Relaxed structures from a DFT study of these cases:
- (2,4-dimethylpentadienyl)(ethylcyclopentadienyl)ruthenium adsorbed on a full inhibitor layer of 3-hexyne (bound by hexyne → C6H9* + ½ H2; 3.2 per nm²) on bare Ru(0001)
- the reaction Ru(EtCp)(dmpd) → C14H19Ru* + H* (by C-H scission; Ru(EtCp)(dmpd) = (2,4-dimethylpentadienyl)(ethylcyclopentadienyl)ruthenium) at a full inhibitor layer of 3-hexyne (bound by hexyne → C6H9* + ½ H2; 3.2 per nm²) on bare Ru(0001)
- (2,4-dimethylpentadienyl)(ethylcyclopentadienyl)ruthenium adsorbed on a full inhibitor layer of 3-hexyne (bound by hexyne → C6H9* + ½ H2; 3.2 per nm²), less one molecule per cell, on bare Ru(0001)
- the reaction Ru(EtCp)(dmpd) → C14H19Ru* + H* (by C-H scission; Ru(EtCp)(dmpd) = (2,4-dimethylpentadienyl)(ethylcyclopentadienyl)ruthenium) at a full inhibitor layer of 3-hexyne (bound by hexyne → C6H9* + ½ H2; 3.2 per nm²), less one molecule per cell, on bare Ru(0001)

They can include metastable forms and reference structures, such as a clean host or a free molecule. Learned potentials proposed many of the starting structures, and made any amorphous part.

A slab (C24H36Ru100), relaxed in r2SCAN+rVV10 with the first 50 atoms held:
160
Lattice="13.485 0 0 -6.7425 11.6784 0 0 0 25" pbc="T T F"
Ru 0 1.557 6
Ru 2.697 1.557 6
Ru 5.394 1.557 6
Ru 8.091 1.557 6
Ru 10.788 1.557 6
Ru -1.349 3.893 6
Ru 1.348 3.893 6
Ru 4.045 3.893 6
Ru 6.742 3.893 6
Ru 9.439 3.893 6
Ru -2.697 6.229 6
Ru 0 6.229 6
Ru 2.697 6.229 6
Ru 5.394 6.229 6
Ru 8.091 6.229 6
Ru -4.046 8.564 6
Ru -1.349 8.564 6
Ru 1.348 8.564 6
Ru 4.045 8.564 6
Ru 6.742 8.564 6
Ru -5.394 10.9 6
Ru -2.697 10.9 6
Ru 0 10.9 6
Ru 2.697 10.9 6
Ru 5.394 10.9 6
Ru 1.348 0.779 8.126
Ru 4.045 0.779 8.126
Ru 6.742 0.779 8.126
Ru 9.439 0.779 8.126
Ru 12.136 0.779 8.126
Ru 0 3.114 8.126
Ru 2.697 3.114 8.126
Ru 5.394 3.114 8.126
Ru 8.091 3.114 8.126
Ru 10.788 3.114 8.126
Ru -1.349 5.45 8.126
Ru 1.348 5.45 8.126
Ru 4.045 5.45 8.126
Ru 6.742 5.45 8.126
Ru 9.439 5.45 8.126
Ru -2.697 7.786 8.126
Ru 0 7.786 8.126
Ru 2.697 7.786 8.126
Ru 5.394 7.786 8.126
Ru 8.091 7.786 8.126
Ru -4.046 10.121 8.126
Ru -1.349 10.121 8.126
Ru 1.348 10.121 8.126
Ru 4.045 10.121 8.126
Ru 6.742 10.121 8.126
Ru 10.788 1.556 10.231
Ru -1.355 3.891 10.242
Ru 1.345 3.895 10.241
Ru 4.043 3.878 10.224
Ru 6.751 3.9 10.231
Ru 9.436 3.906 10.231
Ru 2.709 6.206 10.239
Ru -4.046 8.559 10.217
Ru 1.352 8.564 10.231
Ru 4.034 8.559 10.238
Ru 6.734 8.568 10.243
Ru -2.706 10.893 10.238
Ru -0.002 10.915 10.244
Ru 5.391 10.893 10.237
Ru -0.012 1.549 10.254
Ru 2.689 1.56 10.256
Ru 5.394 1.562 10.262
Ru 8.098 1.565 10.252
Ru -2.693 6.238 10.26
Ru -0.002 6.242 10.255
Ru 5.382 6.221 10.251
Ru 8.099 6.241 10.265
Ru -1.335 8.575 10.25
Ru -5.384 10.891 10.254
Ru 2.697 10.915 10.254
Ru 1.355 0.748 12.297
Ru 6.808 0.773 12.296
Ru 8.055 3.145 12.287
Ru 10.733 3.197 12.34
Ru 6.753 5.449 12.288
Ru -1.316 5.466 12.295
Ru 1.321 5.452 12.276
Ru 2.676 7.717 12.342
Ru 5.425 7.765 12.292
Ru 6.72 10.139 12.284
Ru -1.339 10.177 12.281
Ru 12.141 0.726 12.387
Ru 4.06 0.826 12.357
Ru 9.43 0.822 12.369
Ru 0.008 3.136 12.388
Ru 2.615 3.066 12.375
Ru 5.483 3.071 12.364
Ru 4.057 5.449 12.372
Ru 9.443 5.502 12.377
Ru -2.601 7.758 12.371
Ru -0.013 7.791 12.363
Ru 8.009 7.764 12.362
Ru -4.038 10.144 12.369
Ru 4.074 10.092 12.395
Ru 1.304 10.177 12.359
C 12.132 2.235 13.819
C 4.034 3.767 13.788
C -4.029 8.478 13.765
C 2.655 9.242 13.794
C 10.813 1.725 13.871
C 4.102 2.355 13.899
C -4.064 7.062 13.903
C 1.372 8.646 13.86
C -0.366 2.964 14.546
C 4.058 5.015 14.504
C -3.994 9.722 14.494
C 3.759 9.74 14.544
H 4.895 7.898 14.73
H -1.583 4.711 14.833
H 1.933 5.215 14.758
H 7.378 9.957 14.836
H -3.023 9.956 14.931
H 0.438 2.37 14.977
H 5.016 5.255 14.97
H -0.756 9.983 15.044
H 3.586 10.684 15.047
H 3.99 0.565 15.075
H 9.306 0.781 15.094
H -0.002 7.587 15.142
C 10.138 1.486 15.214
C 4.222 1.625 15.226
H 9.472 5.343 15.195
C 0.718 8.408 15.214
C 2.859 5.494 15.277
C 9.4 6.432 15.285
C 4.647 8.797 15.314
C -5.158 10.167 15.341
C -0.78 4.169 15.35
H 2.873 6.579 15.371
H 5.28 1.66 15.513
H 9.665 2.434 15.5
H 0.048 4.861 15.507
H -5.117 11.244 15.528
H 5.58 9.279 15.602
H 8.415 6.638 15.723
H -2.005 6.833 15.706
C 0.026 9.659 15.741
H 0.732 10.487 15.838
H 11.732 0.202 15.949
H 1.491 8.089 15.923
H 2.314 2.293 16.008
C -2.976 6.958 16.19
H 4.154 8.454 16.235
C 11.095 1.015 16.307
C 3.35 2.192 16.339
H -1.163 3.886 16.341
H 2.813 5.065 16.287
H -5.173 9.654 16.314
H -3.106 8.021 16.4
H 11.754 1.821 16.628
H 3.701 3.176 16.646
H -0.431 9.465 16.715
H -2.96 6.418 17.139
H 10.54 0.662 17.179
H 3.369 1.536 17.212

A slab (C38H56Ru101), relaxed in r2SCAN+rVV10 with the first 50 atoms held:
195
Lattice="13.485 0 0 -6.7425 11.6784 0 0 0 30" pbc="T T F"
Ru 0 1.557 6
Ru 2.697 1.557 6
Ru 5.394 1.557 6
Ru 8.091 1.557 6
Ru 10.788 1.557 6
Ru -1.349 3.893 6
Ru 1.348 3.893 6
Ru 4.045 3.893 6
Ru 6.742 3.893 6
Ru 9.439 3.893 6
Ru -2.697 6.229 6
Ru 0 6.229 6
Ru 2.697 6.229 6
Ru 5.394 6.229 6
Ru 8.091 6.229 6
Ru -4.046 8.564 6
Ru -1.349 8.564 6
Ru 1.348 8.564 6
Ru 4.045 8.564 6
Ru 6.742 8.564 6
Ru -5.394 10.9 6
Ru -2.697 10.9 6
Ru 0 10.9 6
Ru 2.697 10.9 6
Ru 5.394 10.9 6
Ru 1.348 0.779 8.126
Ru 4.045 0.779 8.126
Ru 6.742 0.779 8.126
Ru 9.439 0.779 8.126
Ru 12.136 0.779 8.126
Ru 0 3.114 8.126
Ru 2.697 3.114 8.126
Ru 5.394 3.114 8.126
Ru 8.091 3.114 8.126
Ru 10.788 3.114 8.126
Ru -1.349 5.45 8.126
Ru 1.348 5.45 8.126
Ru 4.045 5.45 8.126
Ru 6.742 5.45 8.126
Ru 9.439 5.45 8.126
Ru -2.697 7.786 8.126
Ru 0 7.786 8.126
Ru 2.697 7.786 8.126
Ru 5.394 7.786 8.126
Ru 8.091 7.786 8.126
Ru -4.046 10.121 8.126
Ru -1.349 10.121 8.126
Ru 1.348 10.121 8.126
Ru 4.045 10.121 8.126
Ru 6.742 10.121 8.126
Ru 2.693 1.544 10.239
Ru -0.007 1.555 10.234
Ru 10.787 1.55 10.222
Ru -1.359 3.892 10.238
Ru 1.327 3.904 10.212
Ru 4.056 3.878 10.218
Ru 9.442 3.892 10.242
Ru 2.704 6.213 10.223
Ru -4.052 8.563 10.216
Ru -1.327 8.587 10.245
Ru 1.35 8.569 10.229
Ru 4.034 8.56 10.24
Ru 6.737 8.566 10.246
Ru -2.7 10.898 10.237
Ru 5.394 10.888 10.232
Ru 5.385 1.571 10.277
Ru 8.101 1.567 10.251
Ru 6.75 3.874 10.253
Ru -2.694 6.239 10.257
Ru -0.006 6.248 10.257
Ru 5.385 6.224 10.259
Ru 8.095 6.233 10.264
Ru -5.384 10.89 10.252
Ru 0 10.913 10.255
Ru 2.699 10.914 10.257
Ru 1.348 0.744 12.281
Ru 6.798 0.755 12.308
Ru 2.622 3.073 12.28
Ru -1.316 5.483 12.29
Ru 1.32 5.453 12.265
Ru 4 5.461 12.333
Ru 6.723 5.451 12.314
Ru 2.667 7.72 12.331
Ru -2.6 7.775 12.344
Ru 5.422 7.78 12.295
Ru 6.72 10.135 12.282
Ru -1.341 10.186 12.287
Ru 12.157 0.721 12.36
Ru 4.03 0.836 12.381
Ru 9.448 0.818 12.36
Ru 10.772 3.146 12.384
Ru 0.005 3.153 12.37
Ru 8.06 3.158 12.404
Ru 9.478 5.569 12.379
Ru -0.016 7.803 12.369
Ru 7.997 7.754 12.361
Ru 4.082 10.086 12.396
Ru -4.042 10.155 12.368
Ru 1.311 10.185 12.366
Ru 5.451 3.077 12.508
H 9.466 3.951 13.371
C -4.072 8.485 13.724
C -1.224 2.199 13.811
C 3.938 3.737 13.771
C 2.67 9.223 13.776
C 10.962 1.643 13.888
C -3.991 7.065 13.909
C 1.371 8.65 13.866
C 3.75 2.328 13.955
C 6.902 3.813 14
H 6.784 4.948 14.159
C 3.777 5.007 14.428
C -0.268 2.959 14.541
H 1.617 5.094 14.492
C -4.096 9.698 14.493
C 3.793 9.653 14.54
H 4.902 7.778 14.625
H 6.262 1.124 14.704
H 7.256 9.786 14.745
H 7.969 1.507 14.856
H 0.594 2.421 14.928
H 4.656 5.404 14.921
H -3.159 9.933 14.989
H -0.843 9.854 15.038
H 2.25 1.465 15.126
H -1.789 4.345 15.14
C 2.489 5.325 15.13
H 3.664 10.577 15.091
H 9.611 0.595 15.193
H -1.694 6.664 15.193
H -2.325 11.667 15.224
C 10.416 1.33 15.266
C 6.997 1.689 15.302
C 3.271 1.816 15.313
C 6.702 3.168 15.282
H -0.162 4.988 15.325
C 9.645 6.596 15.338
H 0.153 7.57 15.29
C 0.789 8.456 15.26
C 4.63 8.632 15.268
C -5.319 10.07 15.289
C -0.763 4.083 15.414
H 9.474 5.513 15.41
H 6.909 6.159 15.433
H 2.442 6.38 15.396
H -5.371 11.147 15.472
H 9.942 2.246 15.639
H 5.552 9.068 15.652
C 0.002 9.679 15.714
H 0.627 10.575 15.685
H 12.107 0.066 15.757
C -2.472 6.963 15.897
H 8.868 7.066 15.947
C 4.026 0.671 15.979
H 3.187 2.661 16.006
H 2.345 4.728 16.043
H -2.388 8.042 16.04
H 1.617 8.283 15.96
H 4.085 8.204 16.122
C 11.481 0.821 16.239
H 6.991 1.284 16.315
H -5.342 9.56 16.264
C 5.891 3.638 16.375
H -0.743 3.794 16.473
C 6.654 5.99 16.476
H 3.357 0.113 16.637
H 4.865 1.014 16.578
H 12.135 1.625 16.575
H -0.381 9.545 16.729
H 5.367 2.874 16.944
C 5.763 4.961 16.894
H -2.285 6.47 16.855
H 11.019 0.37 17.121
Ru 7.771 4.271 17.127
H 6.636 6.907 17.062
H 10.731 3.933 17.232
H 3.874 5.618 17.644
H 9.231 1.746 17.726
C 9.852 3.897 17.857
C 4.811 5.202 18.03
C 9.051 2.74 18.105
H 4.57 4.282 18.566
C 9.281 5 18.55
H 9.661 6.01 18.571
H 5.219 5.927 18.736
H 6.7 1.413 18.817
C 7.96 3.119 18.945
C 8.11 4.525 19.221
C 6.943 2.2 19.538
H 6.018 2.752 19.724
H 7.451 5.113 19.845
H 8.345 0.987 20.669
C 7.438 1.569 20.842
H 6.683 0.905 21.267
H 7.672 2.338 21.58

A slab (C38H56Ru101), relaxed in r2SCAN+rVV10 with the first 50 atoms held:
195
Lattice="13.485 0 0 -6.7425 11.6784 0 0 0 30" pbc="T T F"
Ru 0 1.557 6
Ru 2.697 1.557 6
Ru 5.394 1.557 6
Ru 8.091 1.557 6
Ru 10.788 1.557 6
Ru -1.349 3.893 6
Ru 1.348 3.893 6
Ru 4.045 3.893 6
Ru 6.742 3.893 6
Ru 9.439 3.893 6
Ru -2.697 6.229 6
Ru 0 6.229 6
Ru 2.697 6.229 6
Ru 5.394 6.229 6
Ru 8.091 6.229 6
Ru -4.046 8.564 6
Ru -1.349 8.564 6
Ru 1.348 8.564 6
Ru 4.045 8.564 6
Ru 6.742 8.564 6
Ru -5.394 10.9 6
Ru -2.697 10.9 6
Ru 0 10.9 6
Ru 2.697 10.9 6
Ru 5.394 10.9 6
Ru 1.348 0.779 8.126
Ru 4.045 0.779 8.126
Ru 6.742 0.779 8.126
Ru 9.439 0.779 8.126
Ru 12.136 0.779 8.126
Ru 0 3.114 8.126
Ru 2.697 3.114 8.126
Ru 5.394 3.114 8.126
Ru 8.091 3.114 8.126
Ru 10.788 3.114 8.126
Ru -1.349 5.45 8.126
Ru 1.348 5.45 8.126
Ru 4.045 5.45 8.126
Ru 6.742 5.45 8.126
Ru 9.439 5.45 8.126
Ru -2.697 7.786 8.126
Ru 0 7.786 8.126
Ru 2.697 7.786 8.126
Ru 5.394 7.786 8.126
Ru 8.091 7.786 8.126
Ru -4.046 10.121 8.126
Ru -1.349 10.121 8.126
Ru 1.348 10.121 8.126
Ru 4.045 10.121 8.126
Ru 6.742 10.121 8.126
Ru 2.693 1.544 10.238
Ru -0.007 1.555 10.234
Ru 10.787 1.55 10.222
Ru -1.359 3.892 10.238
Ru 1.327 3.904 10.212
Ru 4.055 3.878 10.218
Ru 9.442 3.892 10.242
Ru 2.704 6.213 10.223
Ru -4.052 8.563 10.216
Ru -1.327 8.587 10.244
Ru 1.35 8.569 10.229
Ru 4.034 8.56 10.24
Ru 6.737 8.565 10.246
Ru -2.7 10.898 10.238
Ru 5.394 10.888 10.232
Ru 5.385 1.571 10.277
Ru 8.101 1.567 10.251
Ru 6.75 3.874 10.252
Ru -2.694 6.239 10.257
Ru -0.006 6.248 10.257
Ru 5.385 6.224 10.259
Ru 8.095 6.233 10.264
Ru -5.383 10.89 10.253
Ru 0 10.913 10.255
Ru 2.699 10.914 10.257
Ru 1.348 0.745 12.281
Ru 6.798 0.755 12.308
Ru 2.62 3.073 12.281
Ru -1.316 5.483 12.29
Ru 1.32 5.453 12.265
Ru 4 5.461 12.333
Ru 6.723 5.45 12.315
Ru 2.666 7.72 12.33
Ru -2.601 7.775 12.344
Ru 5.423 7.779 12.295
Ru 6.72 10.135 12.282
Ru -1.342 10.186 12.287
Ru 12.158 0.72 12.36
Ru 4.031 0.836 12.38
Ru 9.449 0.818 12.361
Ru 10.772 3.146 12.385
Ru 0.005 3.153 12.37
Ru 8.059 3.158 12.404
Ru 9.479 5.569 12.379
Ru -0.016 7.803 12.368
Ru 7.997 7.754 12.361
Ru 4.082 10.086 12.396
Ru -4.042 10.154 12.368
Ru 1.311 10.185 12.366
Ru 5.45 3.077 12.509
H 9.463 3.947 13.371
C -4.073 8.485 13.725
C -1.224 2.198 13.811
C 3.934 3.742 13.769
C 2.67 9.223 13.776
C 10.963 1.642 13.888
C -3.989 7.066 13.908
C 1.371 8.651 13.866
C 3.756 2.331 13.953
C 6.9 3.816 13.998
H 6.779 4.952 14.158
C 3.776 5.01 14.428
C -0.267 2.957 14.541
H 1.615 5.123 14.485
C -4.095 9.698 14.493
C 3.793 9.652 14.541
H 4.887 7.77 14.629
H 6.276 1.124 14.701
H 7.258 9.793 14.748
H 7.981 1.518 14.85
H 0.594 2.418 14.927
H 4.655 5.402 14.925
H -3.157 9.933 14.988
H -0.843 9.855 15.035
H 2.261 1.471 15.132
H -1.782 4.352 15.133
C 2.488 5.331 15.13
H 3.664 10.576 15.091
H 9.612 0.595 15.195
H -1.689 6.668 15.195
H -2.318 11.666 15.212
C 10.419 1.328 15.267
C 7.008 1.694 15.299
C 3.284 1.818 15.313
C 6.705 3.17 15.28
H -0.15 4.98 15.341
C 9.65 6.593 15.337
H 0.154 7.571 15.29
C 0.789 8.458 15.26
C 4.63 8.631 15.268
C -5.316 10.072 15.292
C -0.761 4.08 15.417
H 9.488 5.509 15.403
H 6.906 6.159 15.44
H 2.452 6.382 15.412
H -5.363 11.147 15.481
H 9.948 2.244 15.643
H 5.559 9.063 15.639
C 0.001 9.68 15.712
H 0.626 10.576 15.684
H 12.113 0.064 15.752
C -2.469 6.968 15.897
H 8.87 7.055 15.947
C 4.039 0.669 15.972
H 3.207 2.662 16.009
H 2.333 4.721 16.031
H -2.389 8.048 16.033
H 1.616 8.286 15.96
H 4.09 8.215 16.132
C 11.485 0.816 16.238
H 7.008 1.288 16.312
H -5.339 9.556 16.265
C 5.896 3.635 16.377
H -0.756 3.782 16.474
C 6.647 5.991 16.483
H 3.372 0.111 16.633
H 4.883 1.009 16.566
H 12.139 1.619 16.578
H -0.384 9.546 16.727
H 5.377 2.868 16.945
C 5.761 4.957 16.898
H -2.282 6.481 16.857
H 11.024 0.36 17.117
Ru 7.773 4.277 17.133
H 6.623 6.909 17.067
H 10.73 3.944 17.233
H 3.868 5.602 17.647
H 9.235 1.755 17.734
C 9.854 3.907 17.862
C 4.806 5.19 18.034
C 9.055 2.75 18.112
H 4.57 4.268 18.568
C 9.282 5.01 18.554
H 9.661 6.021 18.573
H 5.21 5.916 18.742
H 6.705 1.42 18.831
C 7.965 3.127 18.954
C 8.113 4.534 19.228
C 6.953 2.206 19.552
H 6.028 2.757 19.746
H 7.457 5.121 19.855
H 8.367 0.996 20.67
C 7.458 1.573 20.85
H 6.709 0.905 21.278
H 7.694 2.34 21.59
